Relaxed structures: Pm-3m HfRu(100) on C2/m NbAs2(20-1)

9 cells of HfRu(100) on 4 of NbAs2(20-1), with [021] along [112]; the film is strained by +2.7% and −2.5% in the plane and +0.0% along its normal. The learned potential PET-MAD placed the film on the substrate, for up to three pairs of terminations. DFT then relaxed up to 6 Å on each side of the interface, with the rest of the substrate held and the rest of the film rigid, and the same atoms of each slab alone.

The interface (48 As, 36 Hf, 24 Nb and 36 Ru atoms), relaxed in r2SCAN+rVV10:
144
Lattice="1.7023 6.8586 0 -13.618 0 0 0 0 38.4" pbc="T T F"
As -10.21 6.186 6.63
As -6.806 6.186 6.63
As -3.401 6.186 6.63
As 0.003 6.186 6.63
As -10.209 2.375 6.827
As -6.805 2.375 6.827
As -3.4 2.375 6.827
As 0.004 2.375 6.827
Nb -11.916 4.292 7.426
Nb -8.511 4.292 7.426
Nb -5.107 4.292 7.426
Nb -1.702 4.292 7.426
Nb -10.213 0.276 8.515
Nb -6.808 0.276 8.515
Nb -3.404 0.276 8.515
Nb 0.001 0.276 8.515
As -11.916 2.243 9.087
As -8.511 2.243 9.087
As -5.107 2.243 9.087
As -1.702 2.243 9.087
As -10.211 5.135 9.337
As -6.807 5.135 9.337
As -3.402 5.135 9.337
As 0.002 5.135 9.337
As -11.916 6.85 11.218
As -8.511 6.85 11.218
As -5.107 6.85 11.218
As -1.702 6.85 11.218
As -11.916 2.916 11.441
As -8.511 2.916 11.441
As -5.107 2.916 11.441
As -1.702 2.916 11.441
Nb -10.213 4.875 12.04
Nb -6.809 4.875 12.04
Nb -3.405 4.875 12.04
Nb 0 4.875 12.04
Nb -11.916 0.846 13.14
Nb -8.511 0.846 13.14
Nb -5.107 0.846 13.14
Nb -1.702 0.846 13.14
As -10.213 2.806 13.739
As -6.809 2.806 13.739
As -3.404 2.806 13.739
As 0 2.806 13.739
As -11.915 5.748 13.981
As -8.514 5.749 13.978
As -5.11 5.738 13.96
As -1.706 5.757 13.96
As -11.921 0.512 15.829
As -8.5 0.532 15.801
As -5.107 0.524 15.804
As -1.694 0.523 15.828
As -10.219 3.517 16.092
As -6.812 3.521 16.071
As -3.383 3.51 16.084
As -0.028 3.521 16.105
Nb -8.504 5.444 16.744
Nb -5.092 5.437 16.685
Nb -1.719 5.45 16.673
Nb -11.897 5.428 16.762
Nb -10.196 1.432 17.675
Nb -6.787 1.434 17.677
Nb -3.381 1.407 17.693
Nb -0.039 1.435 17.727
As -5.155 3.295 18.468
As -8.506 3.3 18.581
As -3.325 6.358 18.617
As -10.191 6.469 18.649
As -6.72 6.462 18.554
As -0.041 6.256 18.663
As -11.881 3.233 18.805
As -1.796 2.769 19.264
Hf -3.224 0.664 20.748
Hf -10.07 2.287 20.735
Hf -6.87 3.007 20.706
Hf -3.823 3.868 20.727
Hf -8.231 5.997 20.652
Hf -4.969 6.835 20.694
Hf 0.314 1.464 20.766
Hf -0.643 4.567 20.845
Hf -11.284 5.183 20.753
Ru -5.078 1.848 22.33
Ru -1.876 2.571 22.314
Ru -5.848 4.91 22.342
Ru -11.523 0.364 22.406
Ru -8.327 1.123 22.366
Ru -12.337 3.381 22.428
Ru -9.147 4.174 22.388
Ru -2.605 5.645 22.39
Ru 0.589 6.436 22.396
Hf -3.128 0.711 23.996
Hf 0.104 1.471 24.017
Hf -10.29 2.247 24.017
Hf -7.082 3.011 23.994
Hf -3.876 3.762 23.994
Hf -0.671 4.521 24.045
Hf -11.07 5.289 24.025
Hf -7.853 6.047 23.98
Hf -4.64 6.808 23.983
Ru -11.538 0.328 25.597
Ru -8.317 1.09 25.584
Ru -5.104 1.851 25.578
Ru -1.895 2.611 25.574
Ru -12.291 3.374 25.602
Ru -9.067 4.14 25.593
Ru -5.862 4.904 25.578
Ru -2.657 5.666 25.59
Ru 0.559 6.429 25.595
Hf -3.119 0.708 27.237
Hf 0.096 1.47 27.237
Hf -10.307 2.232 27.237
Hf -7.091 2.994 27.237
Hf -3.876 3.756 27.237
Hf -0.661 4.518 27.237
Hf -11.063 5.28 27.237
Hf -7.848 6.042 27.237
Hf -4.633 6.804 27.237
Ru -11.535 0.324 28.773
Ru -8.32 1.086 28.773
Ru -5.104 1.848 28.773
Ru -1.889 2.61 28.773
Ru -12.292 3.372 28.773
Ru -9.076 4.134 28.773
Ru -5.861 4.896 28.773
Ru -2.646 5.658 28.773
Ru 0.57 6.42 28.773
Hf -3.12 0.704 30.487
Hf 0.096 1.466 30.487
Hf -10.307 2.228 30.487
Hf -7.092 2.99 30.487
Hf -3.876 3.752 30.487
Hf -0.661 4.514 30.487
Hf -11.063 5.276 30.487
Hf -7.848 6.038 30.487
Hf -4.633 6.8 30.487
Ru -11.538 0.322 31.788
Ru -8.322 1.084 31.788
Ru -5.107 1.846 31.788
Ru -1.892 2.608 31.788
Ru -12.294 3.37 31.788
Ru -9.079 4.132 31.788
Ru -5.864 4.894 31.788
Ru -2.648 5.656 31.788
Ru 0.567 6.418 31.788

The strained slab of Pm-3m HfRu(100) alone (36 Hf and 36 Ru atoms), relaxed in r2SCAN+rVV10:
72
Lattice="1.7023 6.8586 0 -13.618 0 0 0 0 25.6" pbc="T T F"
Hf -6.437 0.309 7.369
Hf -3.221 1.071 7.369
Hf -0.006 1.833 7.369
Hf -10.409 2.595 7.369
Hf -7.194 3.357 7.369
Hf -3.978 4.119 7.369
Hf -0.763 4.881 7.369
Hf -11.165 5.643 7.369
Hf -7.95 6.405 7.369
Ru -11.639 0.69 8.825
Ru -8.424 1.452 8.825
Ru -5.208 2.215 8.825
Ru -1.993 2.977 8.825
Ru -12.395 3.739 8.825
Ru -9.18 4.501 8.825
Ru -5.965 5.263 8.825
Ru -2.749 6.025 8.825
Ru 0.466 6.787 8.825
Hf -6.437 0.309 10.538
Hf -3.222 1.071 10.538
Hf -0.007 1.833 10.538
Hf -10.409 2.595 10.538
Hf -7.194 3.357 10.538
Hf -3.979 4.119 10.538
Hf -0.763 4.881 10.538
Hf -11.166 5.643 10.538
Hf -7.95 6.406 10.538
Ru -11.639 0.69 12.086
Ru -8.423 1.452 12.086
Ru -5.208 2.214 12.086
Ru -1.992 2.976 12.086
Ru -12.395 3.739 12.086
Ru -9.18 4.501 12.086
Ru -5.964 5.263 12.086
Ru -2.749 6.025 12.086
Ru 0.466 6.787 12.086
Hf -6.438 0.31 13.756
Hf -3.222 1.072 13.756
Hf -0.007 1.834 13.756
Hf -10.409 2.596 13.756
Hf -7.194 3.358 13.756
Hf -3.979 4.12 13.756
Hf -0.763 4.882 13.756
Hf -11.166 5.644 13.756
Hf -7.951 6.407 13.756
Ru -11.638 0.688 15.292
Ru -8.423 1.45 15.292
Ru -5.207 2.212 15.292
Ru -1.992 2.974 15.292
Ru -12.395 3.736 15.292
Ru -9.179 4.498 15.292
Ru -5.964 5.26 15.292
Ru -2.748 6.023 15.292
Ru 0.467 6.785 15.292
Hf -6.438 0.306 17.006
Hf -3.222 1.068 17.006
Hf -0.007 1.83 17.006
Hf -10.41 2.592 17.006
Hf -7.194 3.354 17.006
Hf -3.979 4.116 17.006
Hf -0.764 4.878 17.006
Hf -11.166 5.641 17.006
Hf -7.951 6.403 17.006
Ru -11.64 0.686 18.307
Ru -8.425 1.448 18.307
Ru -5.21 2.21 18.307
Ru -1.994 2.972 18.307
Ru -12.397 3.734 18.307
Ru -9.182 4.497 18.307
Ru -5.966 5.259 18.307
Ru -2.751 6.021 18.307
Ru 0.464 6.783 18.307

The interface (48 As, 36 Hf, 24 Nb and 36 Ru atoms), relaxed in r2SCAN+rVV10:
144
Lattice="1.7023 6.8586 0 -13.618 0 0 0 0 38.4" pbc="T T F"
As -10.21 6.186 6.77
As -6.806 6.186 6.77
As -3.401 6.186 6.77
As 0.003 6.186 6.77
As -10.209 2.375 6.967
As -6.805 2.375 6.967
As -3.4 2.375 6.967
As 0.004 2.375 6.967
Nb -11.916 4.292 7.566
Nb -8.511 4.292 7.566
Nb -5.107 4.292 7.566
Nb -1.702 4.292 7.566
Nb -10.213 0.276 8.654
Nb -6.808 0.276 8.654
Nb -3.404 0.276 8.654
Nb 0.001 0.276 8.654
As -11.916 2.243 9.227
As -8.511 2.243 9.227
As -5.107 2.243 9.227
As -1.702 2.243 9.227
As -10.211 5.135 9.476
As -6.807 5.135 9.476
As -3.402 5.135 9.476
As 0.002 5.135 9.476
As -11.916 6.85 11.358
As -8.511 6.85 11.358
As -5.107 6.85 11.358
As -1.702 6.85 11.358
As -11.916 2.916 11.58
As -8.511 2.916 11.58
As -5.107 2.916 11.58
As -1.702 2.916 11.58
Nb -10.213 4.875 12.18
Nb -6.809 4.875 12.18
Nb -3.405 4.875 12.18
Nb 0 4.875 12.18
Nb -11.916 0.846 13.28
Nb -8.511 0.846 13.28
Nb -5.107 0.846 13.28
Nb -1.702 0.846 13.28
As -10.213 2.806 13.879
As -6.809 2.806 13.879
As -3.404 2.806 13.879
As 0 2.806 13.879
As -8.518 5.75 14.12
As -5.115 5.732 14.075
As -1.708 5.726 14.066
As -11.918 5.756 14.121
As -5.104 0.577 15.95
As -1.714 0.547 15.988
As -11.921 0.551 16.002
As -8.514 0.567 15.979
As -6.856 3.518 16.245
As -3.434 3.504 16.224
As 0.016 3.532 16.234
As -10.22 3.523 16.254
Nb -1.712 5.445 16.735
Nb -5.124 5.452 16.759
Nb -11.888 5.464 16.881
Nb -8.502 5.476 16.898
Nb -6.769 1.43 17.87
Nb -3.417 1.423 17.892
Nb -10.19 1.46 17.886
Nb -0.056 1.463 17.892
As -3.36 6.331 18.535
As -5.178 3.376 18.582
As -1.835 3.431 18.583
As -0.034 6.24 18.711
As -6.626 6.461 18.708
As -10.217 6.448 18.802
As -8.589 3.377 18.877
As -12.04 3.205 19.073
Ru -8.184 5.618 20.288
Ru -13.29 1.181 20.542
Ru -10.264 2.033 20.513
Ru -6.922 2.746 20.517
Ru -3.621 3.41 20.47
Ru -0.416 4.154 20.466
Ru -2.871 0.456 20.555
Ru -11.034 4.927 20.563
Ru -4.441 6.626 20.604
Hf -8.233 0.781 21.905
Hf -5.726 4.657 21.867
Hf -2.48 5.404 21.944
Hf -11.413 0.035 22.015
Hf -4.936 1.597 22.001
Hf -1.714 2.307 21.995
Hf -8.987 3.819 22.011
Hf 0.721 6.136 22.003
Hf -12.194 3.045 22.077
Ru -6.967 2.705 23.613
Ru -3.74 3.493 23.622
Ru -7.722 5.745 23.599
Ru -4.515 6.525 23.626
Ru -2.995 0.425 23.66
Ru 0.219 1.171 23.698
Ru -10.179 1.922 23.668
Ru -0.528 4.235 23.664
Ru -10.938 4.984 23.677
Hf -11.405 0.03 25.228
Hf -8.185 0.797 25.189
Hf -4.986 1.567 25.21
Hf -1.775 2.327 25.221
Hf -12.166 3.082 25.25
Hf -8.943 3.841 25.221
Hf -5.735 4.611 25.172
Hf -2.534 5.376 25.201
Hf 0.687 6.132 25.229
Ru -2.995 0.417 26.847
Ru 0.22 1.179 26.847
Ru -10.182 1.942 26.847
Ru -6.967 2.704 26.847
Ru -3.752 3.466 26.847
Ru -0.536 4.228 26.847
Ru -10.939 4.99 26.847
Ru -7.723 5.752 26.847
Ru -4.508 6.514 26.847
Hf -11.409 0.038 28.445
Hf -8.193 0.8 28.445
Hf -4.978 1.562 28.445
Hf -1.762 2.324 28.445
Hf -12.165 3.086 28.445
Hf -8.95 3.848 28.445
Hf -5.734 4.61 28.445
Hf -2.519 5.372 28.445
Hf 0.696 6.135 28.445
Ru -2.996 0.415 30.132
Ru 0.219 1.177 30.132
Ru -10.183 1.939 30.132
Ru -6.968 2.701 30.132
Ru -3.753 3.463 30.132
Ru -0.537 4.225 30.132
Ru -10.94 4.987 30.132
Ru -7.725 5.749 30.132
Ru -4.509 6.511 30.132
Hf -11.412 0.039 31.666
Hf -8.197 0.801 31.666
Hf -4.982 1.563 31.666
Hf -1.766 2.325 31.666
Hf -12.169 3.087 31.666
Hf -8.954 3.849 31.666
Hf -5.738 4.611 31.666
Hf -2.523 5.373 31.666
Hf 0.693 6.136 31.666

The strained slab of Pm-3m HfRu(100) alone (36 Hf and 36 Ru atoms), relaxed in r2SCAN+rVV10:
72
Lattice="1.7023 6.8586 0 -13.618 0 0 0 0 25.6" pbc="T T F"
Ru -3.014 0.435 7.344
Ru 0.2 1.199 7.345
Ru -10.203 1.961 7.345
Ru -6.987 2.719 7.343
Ru -3.771 3.489 7.343
Ru -0.555 4.247 7.345
Ru -10.958 5.009 7.345
Ru -7.744 5.773 7.344
Ru -4.528 6.533 7.345
Hf -11.431 0.056 8.641
Hf -8.216 0.818 8.641
Hf -4.999 1.581 8.639
Hf -1.785 2.342 8.64
Hf -12.188 3.104 8.641
Hf -8.972 3.866 8.64
Hf -5.758 4.628 8.639
Hf -2.541 5.391 8.641
Hf 0.674 6.153 8.641
Ru -3.014 0.437 10.358
Ru 0.201 1.199 10.358
Ru -10.202 1.961 10.358
Ru -6.986 2.723 10.357
Ru -3.771 3.486 10.357
Ru -0.556 4.247 10.358
Ru -10.958 5.009 10.358
Ru -7.743 5.771 10.358
Ru -4.528 6.534 10.358
Hf -11.431 0.057 11.876
Hf -8.216 0.819 11.876
Hf -5 1.581 11.875
Hf -1.785 2.343 11.876
Hf -12.188 3.105 11.876
Hf -8.972 3.867 11.876
Hf -5.757 4.629 11.875
Hf -2.542 5.391 11.876
Hf 0.674 6.153 11.876
Ru -3.014 0.437 13.527
Ru 0.201 1.2 13.527
Ru -10.202 1.962 13.527
Ru -6.986 2.724 13.527
Ru -3.771 3.486 13.527
Ru -0.556 4.248 13.527
Ru -10.958 5.01 13.527
Ru -7.743 5.772 13.527
Ru -4.528 6.534 13.527
Hf -11.428 0.058 15.125
Hf -8.213 0.82 15.125
Hf -4.997 1.582 15.125
Hf -1.782 2.344 15.125
Hf -12.185 3.106 15.125
Hf -8.969 3.868 15.125
Hf -5.754 4.63 15.125
Hf -2.539 5.393 15.125
Hf 0.677 6.154 15.125
Ru -3.016 0.435 16.812
Ru 0.2 1.197 16.812
Ru -10.203 1.959 16.812
Ru -6.988 2.721 16.812
Ru -3.772 3.483 16.812
Ru -0.557 4.245 16.812
Ru -10.96 5.007 16.812
Ru -7.744 5.769 16.812
Ru -4.529 6.532 16.812
Hf -11.432 0.059 18.346
Hf -8.217 0.821 18.346
Hf -5.001 1.583 18.346
Hf -1.786 2.345 18.346
Hf -12.189 3.107 18.346
Hf -8.973 3.869 18.346
Hf -5.758 4.631 18.346
Hf -2.542 5.394 18.346
Hf 0.673 6.156 18.346
